Relaxed structures: TiGaBr6

In TiGaBr6, every Ga atom was replaced by Al or Sc. Each began in the structure of TiGaBr6, and the atoms and the lattice relaxed within its symmetry.

TiGaBr6 (R-3), unstable to distortion according to a learned potential, relaxed in GAM (VASP):
{"group": "R-3", "cell": {"a": 6.762, "c": 18.113}, "sites": [["Br", "18f", 0.0014, 0.6894, 0.5805], ["Ga", "3a", 0, 0, 0], ["Ti", "3b", 0, 0, 0.5]]}

TiGaBr6 (R-3), unstable to distortion according to a learned potential, relaxed in r2SCAN+D3(BJ) (our DFT code):
{"group": "R-3", "cell": {"a": 6.437, "c": 17.503}, "sites": [["Br", "18f", 0.0017, 0.3238, 0.5826], ["Ga", "3a", 0, 0, 0], ["Ti", "3b", 0, 0, 0.5]]}

TiAlBr6 (R-3), spin-polarized, relaxed in PBEsol (our DFT code):
{"group": "R-3", "cell": {"a": 6.361, "c": 17.193}, "sites": [["Al", "3a", 0, 0, 0], ["Br", "18f", 0.0027, 0.6591, 0.7491], ["Ti", "3b", 0, 0, 0.5]]}

TiAlBr6 (R-3), spin-polarized, relaxed in GAM (VASP):
{"group": "R-3", "cell": {"a": 6.613, "c": 17.682}, "sites": [["Al", "3a", 0, 0, 0], ["Br", "18f", 0.0052, 0.354, 0.7487], ["Ti", "3b", 0, 0, 0.5]]}

TiAlBr6 (R-3), spin-polarized, relaxed in r2SCAN+D3(BJ) (our DFT code):
{"group": "R-3", "cell": {"a": 6.375, "c": 17.328}, "sites": [["Al", "3a", 0, 0, 0], ["Br", "18f", 0.0055, 0.3449, 0.7488], ["Ti", "3b", 0, 0, 0.5]]}

TiScBr6 (R-3), spin-polarized, relaxed in PBEsol (our DFT code):
{"group": "R-3", "cell": {"a": 6.498, "c": 17.627}, "sites": [["Br", "18f", 0.0055, 0.6793, 0.5821], ["Sc", "3a", 0, 0, 0], ["Ti", "3b", 0, 0, 0.5]]}

TiScBr6 (R-3), spin-polarized, relaxed in GAM (VASP):
{"group": "R-3", "cell": {"a": 6.756, "c": 18.171}, "sites": [["Br", "18f", 0.0057, 0.652, 0.2491], ["Sc", "3a", 0, 0, 0], ["Ti", "3b", 0, 0, 0.5]]}

TiScBr6 (R-3), spin-polarized, relaxed in r2SCAN+D3(BJ) (our DFT code):
{"group": "R-3", "cell": {"a": 6.513, "c": 17.808}, "sites": [["Br", "18f", 0.0034, 0.3274, 0.5822], ["Sc", "3a", 0, 0, 0], ["Ti", "3b", 0, 0, 0.5]]}

TiScBr6 (R-3), held on the lattice of TiGaBr6, spin-polarized, relaxed in r2SCAN (our DFT code):
{"group": "R-3", "cell": {"a": 6.514, "c": 17.597}, "sites": [["Br", "18f", 0.0018, 0.3272, 0.5823], ["Sc", "3a", 0, 0, 0], ["Ti", "3b", 0, 0, 0.5]]}

TiScBr6 (R-3), held on the lattice of TiGaBr6, spin-polarized, relaxed in PBEsol (our DFT code):
{"group": "R-3", "cell": {"a": 6.436, "c": 17.364}, "sites": [["Br", "18f", 0.0012, 0.6741, 0.4178], ["Sc", "3a", 0, 0, 0], ["Ti", "3b", 0, 0, 0.5]]}

TiScBr6 (R-3), held on the lattice of TiGaBr6, spin-polarized, relaxed in GAM (VASP):
{"group": "R-3", "cell": {"a": 6.764, "c": 18.123}, "sites": [["Br", "18f", 0.0057, 0.6518, 0.2491], ["Sc", "3a", 0, 0, 0], ["Ti", "3b", 0, 0, 0.5]]}

TiScBr6 (R-3), held on the lattice of TiGaBr6, spin-polarized, relaxed in r2SCAN+D3(BJ) (our DFT code):
{"group": "R-3", "cell": {"a": 6.438, "c": 17.503}, "sites": [["Br", "18f", 0.0029, 0.6633, 0.0844], ["Sc", "3a", 0, 0, 0], ["Ti", "3b", 0, 0, 0.5]]}
